Relaxed surfaces of MoO3 (P212121)

Miller indices refer to the conventional cell with roughly a = 12.2 Å, b = 12.2 Å, c = 7.8 Å. A slab's termination, or an adsorbate's site, needn't be the most stable one. Unless it was free, the lattice is the bulk crystal's, which may come from another functional.

A (001) slab with H added as an adsorbate (1 H, 20 Mo and 60 O atoms, net moment 1 μB), relaxed in r2SCAN with the first 45 atoms held:
81
Lattice="11.9598 0 0 0 12.0749 0 0 0 22.5815" pbc="T T F"
O 5.803 9.36 5.849
O 3.713 2.249 5.945
O 8.615 3.979 5.908
O 0.679 11.703 5.944
O 10.869 6.706 5.955
Mo 5.881 9.134 7.493
Mo 3.559 2.09 7.595
Mo 8.493 3.845 7.56
Mo 10.987 6.478 7.6
O 5.883 7.27 7.62
Mo 0.858 11.564 7.591
O 2.5 0.57 7.729
O 7.619 2.197 7.708
O 11.937 4.906 7.724
O 7.88 9.276 7.693
O 0.921 7.439 7.771
O 1.668 9.968 7.785
O 1.856 3.094 7.882
O 6.851 4.851 7.869
O 8.515 11.728 7.939
O 10.158 3.156 8.023
O 4.32 4.065 8.025
O 9.438 5.617 7.976
O 4.08 9.129 7.96
O 11.028 10.84 7.981
O 5.157 1.411 8.088
O 6.026 11.033 8.11
O 0.065 1.26 8.211
O 3.497 6.652 8.215
O 10.299 8.263 8.225
Mo 7.011 0.492 8.4
Mo 0.124 3.069 8.441
Mo 5.218 5.571 8.368
Mo 2.44 8.132 8.399
Mo 9.482 9.879 8.39
O 3.232 2.027 10.024
O 8.179 3.819 10.005
O 11.343 6.382 10.026
O 6.187 8.733 9.967
O 1.211 11.421 10.001
O 7.191 0.654 10.08
O 0.207 3.342 10.115
O 5.364 5.693 10.055
O 2.199 8.256 10.077
O 9.212 10.047 10.057
Mo 6.01 8.962 11.641
Mo 3.425 2.178 11.698
Mo 8.366 3.817 11.687
Mo 11.051 6.384 11.701
Mo 1.008 11.49 11.688
O 9.433 5.553 11.831
O 4.292 3.861 11.935
O 4.224 9.043 11.915
O 6.128 10.886 11.928
O 11.175 10.759 11.96
H 9.34 0.304 12.114
O 2.453 0.497 12.149
O 0.001 1.134 12.087
O 5.033 1.305 12.135
O 10.066 3.1 12.126
O 3.531 6.549 12.079
O 10.374 8.103 12.132
O 7.626 2.187 12.203
O 6.885 4.706 12.329
O 6.038 7.244 12.307
O 0.877 7.32 12.284
O 7.893 9.161 12.319
O 1.735 9.957 12.29
O 8.665 11.711 12.293
O 1.859 2.97 12.397
O 11.889 4.925 12.407
Mo 6.724 0.487 12.472
Mo 5.107 5.5 12.49
Mo 2.493 8.062 12.484
Mo 9.606 9.805 12.512
Mo 11.918 2.902 12.608
O 6.683 0.396 14.128
O 4.939 5.41 14.136
O 2.689 8.129 14.136
O 9.771 9.869 14.165
O 11.802 2.803 14.264

A (001) slab (20 Mo and 60 O atoms), relaxed in HSE06+D4 with the first 45 atoms held:
80
Lattice="11.9598 0 0 0 12.0749 0 0 0 22.5815" pbc="T T F"
O 5.803 9.36 5.849
O 3.713 2.249 5.945
O 8.615 3.979 5.908
O 0.679 11.703 5.944
O 10.869 6.706 5.955
Mo 5.881 9.134 7.493
Mo 3.559 2.09 7.595
Mo 8.493 3.845 7.56
Mo 10.987 6.478 7.6
O 5.883 7.27 7.62
Mo 0.858 11.564 7.591
O 2.5 0.57 7.729
O 7.619 2.197 7.708
O 11.937 4.906 7.724
O 7.88 9.276 7.693
O 0.921 7.439 7.771
O 1.668 9.968 7.785
O 1.856 3.094 7.882
O 6.851 4.851 7.869
O 8.515 11.728 7.939
O 10.158 3.156 8.023
O 4.32 4.065 8.025
O 9.438 5.617 7.976
O 4.08 9.129 7.96
O 11.028 10.84 7.981
O 5.157 1.411 8.088
O 6.026 11.033 8.11
O 0.065 1.26 8.211
O 3.497 6.652 8.215
O 10.299 8.263 8.225
Mo 7.011 0.492 8.4
Mo 0.124 3.069 8.441
Mo 5.218 5.571 8.368
Mo 2.44 8.132 8.399
Mo 9.482 9.879 8.39
O 3.232 2.027 10.024
O 8.179 3.819 10.005
O 11.343 6.382 10.026
O 6.187 8.733 9.967
O 1.211 11.421 10.001
O 7.191 0.654 10.08
O 0.207 3.342 10.115
O 5.364 5.693 10.055
O 2.199 8.256 10.077
O 9.212 10.047 10.057
Mo 6.121 9.001 11.626
Mo 3.503 2.22 11.673
Mo 8.427 3.954 11.666
Mo 11.23 6.51 11.7
Mo 1.031 11.593 11.664
O 4.339 3.797 11.818
O 9.49 5.387 11.843
O 0.054 1.033 11.929
O 6.032 10.781 11.862
O 10.318 7.968 12.046
O 4.164 8.899 12.037
O 11.115 10.661 11.977
O 2.525 0.31 12.118
O 5.032 1.216 12.096
O 10.057 2.919 12.117
O 3.464 6.439 12.086
O 7.838 8.961 12.146
O 0.889 7.19 12.17
O 7.629 2.082 12.277
O 6.923 4.623 12.285
O 5.951 7.164 12.337
O 1.615 9.857 12.342
O 8.457 11.492 12.322
O 1.923 2.773 12.353
O 11.865 4.771 12.439
Mo 4.997 5.614 12.445
Mo 9.519 10.019 12.45
Mo 6.8 0.53 12.467
Mo 11.836 2.939 12.548
Mo 2.517 8.262 12.487
O 6.654 0.376 14.099
O 4.896 5.357 14.071
O 2.629 8.106 14.121
O 9.662 9.828 14.082
O 11.796 2.695 14.175
